Relaxed structures from a DFT study of Mg on Ga's site at the Ga core of the 90° Shockley partial in GaAs (F-43m)

They can include metastable forms and reference structures, such as a clean host or a free molecule. Learned potentials proposed many of the starting structures, and made any amorphous part.

The defect in the dipole's cell (As288Ga287Mg, net moment 1 μB), relaxed in r2SCAN:
576
Lattice="19.6274 -19.6999 0.0151 21.968 19.6999 -0.0305 0 0 16.0337" pbc="T T T"
As 15.683 -13.531 0.012
As 22.628 -13.542 0.007
Ga 18.005 -12.708 0.011
As 10.983 -10.25 0.024
As 17.971 -10.249 0.01
As 24.882 -10.242 0.001
Ga 20.291 -9.434 0.006
As 20.325 -6.975 0.008
As 27.201 -6.99 0
Ga 22.641 -6.154 0.004
Ga 29.503 -6.199 0.019
Ga 8.6 -6.114 0.024
Ga 15.702 -6.135 0.002
As 8.514 -3.657 0.024
As 22.764 -3.693 0.003
As 29.561 -3.742 0.013
Ga 18.195 -2.871 -0.002
Ga 25.081 -2.863 -0.006
As 18.519 -0.422 0.01
Ga 1.105 0.415 0.016
Ga 7.922 0.386 0.035
As 35.449 2.828 0.004
As 21.142 2.869 -0.004
Ga 23.472 3.706 -0.006
Ga 37.761 3.713 -0.012
Ga 16.652 3.757 -0.003
As 30.604 6.105 0.031
As 16.714 6.191 0.004
As 23.582 6.161 -0.002
Ga 19.007 6.993 -0.003
Ga 25.912 6.975 0.002
Ga 32.941 6.963 0.001
As 12.133 9.417 -0.015
As 19.022 9.439 0.002
As 25.947 9.435 -0.002
Ga 14.429 10.209 0.024
Ga 21.318 10.263 -0.007
Ga 28.274 10.26 0.012
As 21.274 12.717 -0.011
As 28.247 12.723 -0.006
Ga 16.685 13.466 -0.01
Ga 23.576 13.538 -0.015
Ga 18.845 16.799 -0.022
As 3.443 -0.422 0.065
Ga 30.588 3.621 0.085
As 14.401 12.647 0.068
Ga 31.87 -3.014 0.215
Ga 13.899 0.626 0.257
As 32.43 -0.624 0.723
Ga 11.648 0.668 1.27
As 34.723 -0.615 1.741
As 12.258 -3.551 1.833
Ga 12.188 -6.011 1.933
As 28.79 -0.474 1.948
Ga 24.322 0.426 1.933
As 10.981 2.977 1.865
Ga 6.51 3.738 1.949
Ga 8.707 7.012 1.944
As 16.987 -16.816 2.011
Ga 19.292 -15.984 2.014
As 19.174 -13.533 2.012
As 26.054 -13.519 1.99
Ga 14.474 -12.739 2.017
Ga 21.479 -12.715 2.008
As 14.467 -10.259 2.012
As 21.442 -10.26 2.007
As 28.307 -10.257 1.99
Ga 30.615 -9.506 2
Ga 9.819 -9.377 2.031
Ga 16.801 -9.428 2.015
Ga 23.743 -9.436 2.007
As 30.604 -7.079 2.008
As 16.838 -6.961 2.022
As 23.77 -6.984 2.006
As 9.831 -6.889 2.024
Ga 19.174 -6.151 2.013
Ga 26.072 -6.174 2.001
As 4.973 -3.689 2.007
As 19.303 -3.691 2.02
As 26.166 -3.717 1.999
Ga 35.103 -3.034 2.008
Ga 21.639 -2.861 2.003
Ga 28.468 -2.931 2.013
Ga 14.656 -2.822 1.963
As 21.968 -0.412 1.986
Ga 17.472 0.415 2.041
Ga 39.275 0.432 1.971
As 4.25 2.868 1.997
As 17.717 2.871 2.004
As 24.637 2.872 1.987
Ga 34.158 3.579 2.008
Ga 20.021 3.697 2.003
Ga 27.009 3.67 1.997
Ga 13.23 3.842 1.957
As 27.089 6.138 2
As 34.103 6.077 1.996
As 20.127 6.153 2.002
As 13.276 6.257 1.997
Ga 29.438 6.945 2.04
Ga 15.582 6.994 2.008
Ga 22.434 6.983 2.002
As 15.582 9.428 2.024
As 22.466 9.44 2
As 29.464 9.43 2.016
Ga 17.872 10.244 2.007
Ga 24.78 10.262 2
As 17.829 12.691 2.006
As 24.747 12.721 1.993
Ga 20.114 13.524 1.995
Ga 27.065 13.55 1.998
As 19.998 15.977 1.983
Ga 22.278 16.814 1.978
As 21.962 19.272 1.984
Ga 32.888 -6.301 2.115
Ga 7.288 -2.852 2.062
As 15.174 -0.398 2.072
Ga 4.638 0.419 2.052
As 31.71 2.774 2.138
As 32.852 -3.87 2.239
As 7.021 -0.379 2.166
Ga 31.034 0.4 2.453
As 11.736 -0.291 3.594
Mg 11.036 -2.761 3.941
As 38.077 -0.429 3.913
Ga 27.644 0.407 3.903
Ga 35.694 0.418 3.879
Ga 9.896 3.809 3.911
As 9.852 6.238 3.943
As 20.448 -16.825 4.015
Ga 22.739 -15.994 4.014
As 15.68 -13.542 4.015
As 22.623 -13.545 4.012
Ga 18.002 -12.715 4.013
Ga 24.915 -12.727 4.005
As 10.983 -10.257 4.027
As 17.972 -10.258 4.013
As 24.869 -10.281 4.007
Ga 27.161 -9.477 3.998
Ga 13.304 -9.371 4.006
Ga 20.291 -9.44 4.011
As 20.327 -6.983 4.011
As 27.158 -7.044 4.005
As 13.315 -6.886 3.986
Ga 29.466 -6.333 4.011
Ga 22.639 -6.156 4.007
Ga 15.671 -6.1 4.022
Ga 8.62 -6.039 4.031
As 29.459 -3.918 4.001
As 36.233 -3.766 4.031
As 22.76 -3.7 4.003
As 8.535 -3.57 4.041
As 15.761 -3.634 4.03
Ga 3.773 -2.891 4.019
Ga 18.142 -2.853 4.018
Ga 25.073 -2.876 3.998
As 3.453 -0.431 4.012
As 25.345 -0.423 3.973
Ga 1.133 0.421 3.994
Ga 20.861 0.417 4.022
Ga 14.017 0.478 4.045
As 28.15 2.829 4.025
As 14.305 2.922 3.956
As 21.152 2.867 4.004
As 35.419 2.86 3.995
As 7.614 2.985 3.984
Ga 16.603 3.707 4.004
Ga 23.483 3.697 3.996
Ga 37.758 3.702 3.977
As 16.689 6.156 4.013
As 23.59 6.157 4.001
Ga 12.143 7.023 4.002
Ga 18.988 6.969 4.006
Ga 25.919 6.976 4.002
Ga 32.942 6.952 4.009
As 12.129 9.449 4.009
As 19.012 9.419 4.007
As 25.955 9.44 4.001
Ga 14.439 10.197 4.038
Ga 21.308 10.251 4.005
Ga 28.283 10.274 4.011
As 21.267 12.706 4
As 28.271 12.745 4
Ga 16.686 13.483 4.019
Ga 23.568 13.528 3.996
As 23.443 15.983 3.987
Ga 18.847 16.819 3.98
As 18.511 -0.408 4.074
Ga 30.571 3.615 4.132
As 30.598 6.099 4.073
As 14.42 12.626 4.079
Ga 31.667 -3.042 4.243
Ga 8.046 0.586 4.219
As 31.153 -0.638 4.77
Ga 10.423 0.625 5.417
As 28.849 -0.622 5.762
As 34.777 -0.478 5.926
Ga 39.253 0.421 5.926
As 10.954 2.965 5.925
As 16.965 -16.824 6.014
Ga 19.279 -15.995 6.017
As 19.164 -13.541 6.02
As 26.055 -13.514 6.019
Ga 14.511 -12.697 6.018
Ga 21.472 -12.724 6.018
As 21.433 -10.269 6.017
As 28.31 -10.258 6.001
As 14.485 -10.232 6.005
Ga 30.61 -9.481 6.03
Ga 9.819 -9.387 6.032
Ga 16.816 -9.419 6.015
Ga 23.734 -9.447 6.009
As 30.602 -7.052 6.039
As 16.852 -6.961 6.009
As 23.756 -6.997 6.012
As 9.829 -6.901 6.027
Ga 19.185 -6.151 6.013
Ga 26.058 -6.203 6.011
Ga 12.188 -6.041 6.035
As 26.126 -3.757 6.011
As 4.949 -3.715 6.037
As 19.314 -3.696 6.006
As 12.255 -3.587 6.046
Ga 28.424 -3.026 5.985
Ga 7.257 -2.881 6.018
Ga 21.648 -2.867 6.008
Ga 35.076 -2.942 6.018
As 21.983 -0.419 6.016
Ga 4.512 0.424 6.024
Ga 24.301 0.437 5.997
As 4.249 2.878 6.004
As 17.697 2.863 6.013
As 24.62 2.881 6.008
Ga 6.519 3.743 6.021
Ga 13.257 3.738 5.981
Ga 20.014 3.685 6.006
Ga 26.976 3.697 6.002
Ga 34.237 3.694 6.037
As 20.122 6.145 6.01
As 13.261 6.182 5.996
As 27.077 6.157 6.014
As 34.157 6.155 6.011
Ga 8.714 7.005 5.964
Ga 15.562 6.968 6.021
Ga 22.433 6.972 6.006
As 15.575 9.408 6.04
As 22.464 9.43 6.008
As 29.457 9.446 6.023
Ga 17.87 10.224 6.013
Ga 24.778 10.249 6.007
As 17.837 12.669 6.011
As 24.74 12.707 6.002
Ga 20.114 13.529 6.003
Ga 27.056 13.529 6.002
As 20 15.987 5.99
Ga 22.282 16.823 5.991
As 21.979 19.284 5.961
Ga 32.897 -6.289 6.093
Ga 14.62 -2.797 6.078
As 6.812 -0.431 6.085
Ga 17.304 0.417 6.066
Ga 29.421 6.972 6.05
As 32.865 -3.855 6.172
As 14.905 -0.331 6.178
As 31.911 2.826 6.151
Ga 32.551 0.445 6.458
As 10.19 -0.423 7.676
Ga 10.855 -2.833 7.923
As 25.504 -0.421 7.938
Ga 27.896 0.418 7.898
Ga 35.931 0.394 7.881
Ga 9.877 3.79 7.947
As 20.441 -16.826 8.021
Ga 22.733 -15.999 8.024
As 15.683 -13.531 8.025
As 22.63 -13.542 8.02
Ga 18.005 -12.708 8.027
Ga 24.912 -12.686 8.012
As 10.983 -10.254 8.039
As 17.971 -10.249 8.024
As 24.882 -10.242 8.013
Ga 13.321 -9.425 8.023
Ga 20.291 -9.434 8.022
Ga 27.183 -9.437 8.005
As 13.362 -6.962 8.002
As 20.325 -6.976 8.022
As 27.2 -6.989 8.016
Ga 22.641 -6.154 8.018
Ga 29.503 -6.199 8.035
Ga 8.6 -6.125 8.033
Ga 15.704 -6.138 8.02
As 36.224 -3.793 8.005
As 8.509 -3.668 8.034
As 15.847 -3.681 8.018
As 22.764 -3.694 8.016
As 29.56 -3.742 8.028
Ga 3.788 -2.875 8.045
Ga 18.197 -2.871 8.023
Ga 25.081 -2.863 8.009
As 18.526 -0.423 8.012
As 38.227 -0.436 7.962
Ga 1.127 0.417 8.023
Ga 20.847 0.42 7.998
As 35.449 2.829 8.019
As 7.641 2.877 8.006
As 21.143 2.869 8.013
As 28.186 2.856 7.983
As 14.366 3.001 8.014
Ga 23.473 3.706 8.011
Ga 37.762 3.713 8.002
Ga 16.648 3.753 8.018
As 30.603 6.104 8.048
As 9.842 6.219 7.968
As 16.712 6.188 8.024
As 23.582 6.161 8.015
Ga 12.141 6.989 7.999
Ga 19.006 6.991 8.016
Ga 25.912 6.974 8.019
Ga 32.941 6.96 8.017
As 12.133 9.418 8.006
As 19.022 9.438 8.02
As 25.946 9.434 8.016
Ga 14.429 10.209 8.045
Ga 21.318 10.263 8.012
Ga 28.273 10.257 8.027
As 21.276 12.718 8.009
As 28.246 12.721 8.014
Ga 16.685 13.466 8.008
Ga 23.578 13.54 8.008
As 23.455 15.996 8.002
Ga 18.845 16.799 7.997
As 3.481 -0.415 8.07
Ga 7.916 0.401 8.09
Ga 30.588 3.62 8.102
As 14.402 12.647 8.086
Ga 31.87 -3.013 8.231
Ga 13.892 0.615 8.274
As 32.429 -0.624 8.74
Ga 11.651 0.607 9.326
As 34.723 -0.614 9.757
As 12.248 -3.579 9.896
Ga 24.324 0.426 9.949
As 10.977 2.93 9.918
As 16.989 -16.816 10.025
Ga 19.294 -15.985 10.029
As 19.175 -13.534 10.026
As 26.049 -13.508 10.004
Ga 14.478 -12.748 10.035
Ga 21.481 -12.716 10.023
As 14.473 -10.27 10.031
As 21.442 -10.262 10.022
As 28.305 -10.253 10.007
Ga 30.614 -9.504 10.019
Ga 9.821 -9.391 10.048
Ga 16.805 -9.433 10.032
Ga 23.743 -9.437 10.021
As 30.603 -7.077 10.025
As 16.845 -6.965 10.037
As 23.77 -6.984 10.02
As 9.832 -6.901 10.036
Ga 19.18 -6.154 10.03
Ga 26.072 -6.173 10.016
Ga 12.186 -6.061 9.966
As 5.022 -3.674 10.045
As 19.314 -3.693 10.037
As 26.166 -3.716 10.013
Ga 35.101 -3.033 10.024
Ga 21.647 -2.861 10.02
Ga 28.468 -2.931 10.029
Ga 14.69 -2.817 9.998
As 28.789 -0.474 9.966
As 21.969 -0.411 9.999
Ga 17.498 0.409 10.046
Ga 39.282 0.432 9.98
As 4.242 2.867 10.014
As 17.72 2.868 10.022
As 24.638 2.872 10.004
Ga 34.159 3.576 10.025
Ga 20.022 3.697 10.021
Ga 27.01 3.67 10.014
Ga 6.494 3.752 9.981
Ga 13.218 3.823 9.99
As 27.09 6.139 10.018
As 34.104 6.075 10.012
As 13.272 6.241 10.021
As 20.129 6.153 10.02
Ga 8.703 7.018 9.967
Ga 15.577 6.986 10.028
Ga 22.436 6.986 10.02
As 15.58 9.422 10.043
As 22.471 9.444 10.018
As 29.464 9.431 10.032
Ga 17.87 10.241 10.025
Ga 24.786 10.269 10.019
As 17.828 12.689 10.024
As 24.759 12.73 10.014
Ga 20.113 13.524 10.014
Ga 27.078 13.564 10.02
As 19.996 15.977 10.003
Ga 22.275 16.815 10.002
As 21.972 19.274 9.989
Ga 32.887 -6.3 10.132
Ga 7.351 -2.808 10.079
As 15.208 -0.402 10.072
Ga 4.653 0.419 10.079
Ga 29.438 6.945 10.058
As 7.031 -0.351 10.221
As 31.71 2.773 10.155
As 32.85 -3.869 10.256
Ga 31.033 0.399 10.47
As 11.76 -0.366 11.651
Ga 11.199 -2.76 11.936
As 38.081 -0.427 11.925
Ga 27.643 0.407 11.921
Ga 35.696 0.418 11.894
Ga 9.861 3.802 11.942
As 20.443 -16.826 12.032
Ga 22.734 -15.996 12.035
As 15.683 -13.547 12.032
As 22.621 -13.546 12.029
Ga 18.005 -12.719 12.03
Ga 24.911 -12.723 12.023
As 10.985 -10.263 12.046
As 17.976 -10.261 12.031
As 24.866 -10.277 12.024
Ga 27.157 -9.472 12.013
Ga 13.31 -9.391 12.025
Ga 20.294 -9.442 12.028
As 20.331 -6.985 12.028
As 27.156 -7.04 12.022
As 13.329 -6.906 12.006
Ga 29.464 -6.331 12.028
Ga 22.643 -6.157 12.024
Ga 15.685 -6.111 12.039
Ga 8.678 -6.006 12.047
As 29.458 -3.917 12.018
As 36.229 -3.767 12.048
As 22.766 -3.701 12.021
As 15.784 -3.643 12.05
Ga 3.784 -2.885 12.037
Ga 18.165 -2.852 12.036
Ga 25.076 -2.876 12.016
As 3.443 -0.428 12.027
As 25.344 -0.422 11.991
Ga 1.128 0.42 12.007
Ga 20.871 0.419 12.038
As 28.15 2.829 12.042
As 14.29 2.87 11.974
As 21.158 2.87 12.02
As 35.421 2.859 12.012
As 7.579 2.994 12.004
Ga 16.584 3.684 12.019
Ga 23.488 3.703 12.012
Ga 37.761 3.698 11.994
As 16.683 6.139 12.029
As 9.848 6.234 11.959
As 23.597 6.164 12.017
Ga 32.944 6.946 12.026
Ga 12.137 7.02 12.02
Ga 18.982 6.961 12.023
Ga 25.927 6.988 12.019
As 12.127 9.447 12.026
As 19.01 9.413 12.024
As 25.97 9.457 12.018
Ga 21.307 10.249 12.022
Ga 28.303 10.3 12.028
As 21.268 12.705 12.017
As 28.307 12.784 12.018
Ga 16.684 13.483 12.035
Ga 23.57 13.53 12.014
As 23.452 15.984 12.004
Ga 18.842 16.819 11.996
As 8.701 -3.498 12.051
As 18.523 -0.407 12.091
Ga 14.057 0.395 12.06
Ga 30.571 3.614 12.149
As 30.599 6.098 12.09
Ga 14.437 10.196 12.055
As 14.419 12.625 12.095
Ga 31.666 -3.041 12.26
Ga 8.076 0.603 12.302
As 31.152 -0.637 12.788
Ga 10.312 0.595 13.345
As 28.849 -0.621 13.779
As 34.779 -0.478 13.942
Ga 39.251 0.42 13.943
As 10.946 2.922 13.92
As 16.964 -16.825 14.033
Ga 19.277 -15.996 14.036
As 19.165 -13.542 14.039
As 26.047 -13.507 14.039
Ga 14.514 -12.704 14.035
Ga 21.473 -12.724 14.036
As 21.434 -10.269 14.036
As 28.306 -10.252 14.015
As 14.49 -10.239 14.024
Ga 30.608 -9.479 14.045
Ga 9.821 -9.392 14.049
Ga 16.82 -9.423 14.033
Ga 23.735 -9.448 14.028
As 16.857 -6.964 14.03
As 23.756 -6.997 14.032
As 9.831 -6.902 14.05
Ga 19.19 -6.153 14.031
Ga 26.059 -6.203 14.029
Ga 12.181 -6.055 14.029
As 26.127 -3.756 14.03
As 4.998 -3.704 14.032
As 19.325 -3.697 14.025
As 12.231 -3.568 14.012
Ga 28.424 -3.025 14.004
Ga 21.656 -2.866 14.026
Ga 35.075 -2.942 14.035
Ga 7.312 -2.824 14.038
As 21.981 -0.417 14.038
Ga 24.3 0.438 14.016
As 4.237 2.873 14.026
As 17.701 2.864 14.027
As 24.621 2.882 14.025
Ga 13.236 3.717 13.985
Ga 20.016 3.686 14.02
Ga 26.977 3.699 14.019
Ga 6.5 3.752 14.03
As 20.124 6.146 14.025
As 13.258 6.166 14.006
As 27.079 6.159 14.031
As 34.158 6.154 14.029
Ga 8.705 7.012 13.972
Ga 15.556 6.961 14.033
Ga 22.435 6.975 14.021
As 22.468 9.433 14.023
As 29.459 9.45 14.041
Ga 17.867 10.221 14.028
Ga 24.783 10.255 14.022
As 17.835 12.667 14.026
As 24.749 12.713 14.016
Ga 20.111 13.528 14.017
Ga 27.066 13.542 14.015
As 19.995 15.986 14.003
Ga 22.276 16.822 14
As 21.974 19.283 13.977
As 30.601 -7.05 14.055
Ga 32.896 -6.288 14.109
Ga 14.642 -2.789 14.077
As 6.75 -0.411 14.099
Ga 4.473 0.41 14.063
Ga 17.325 0.418 14.088
Ga 34.238 3.693 14.055
Ga 29.422 6.974 14.066
As 15.573 9.402 14.054
As 32.864 -3.855 14.189
As 14.934 -0.335 14.209
As 31.911 2.826 14.168
Ga 32.552 0.445 14.474
As 10.213 -0.396 15.652
Ga 10.855 -2.794 15.94
Ga 27.896 0.419 15.915
Ga 35.931 0.393 15.899
Ga 9.868 3.796 15.92
As 20.437 -16.826 16.043
Ga 22.73 -15.998 16.04
Ga 24.911 -12.687 16.034
Ga 13.319 -9.416 16.03
Ga 27.183 -9.437 16.023
As 13.357 -6.95 16.01
As 36.223 -3.793 16.021
As 15.845 -3.678 16.029
Ga 3.784 -2.877 16.034
As 25.504 -0.421 15.956
As 38.227 -0.436 15.981
Ga 20.843 0.421 16.023
As 7.64 2.869 16.004
As 28.186 2.857 16
As 14.372 3.008 16.018
As 9.839 6.224 15.97
Ga 12.14 6.988 16.004
As 23.452 15.993 16.004
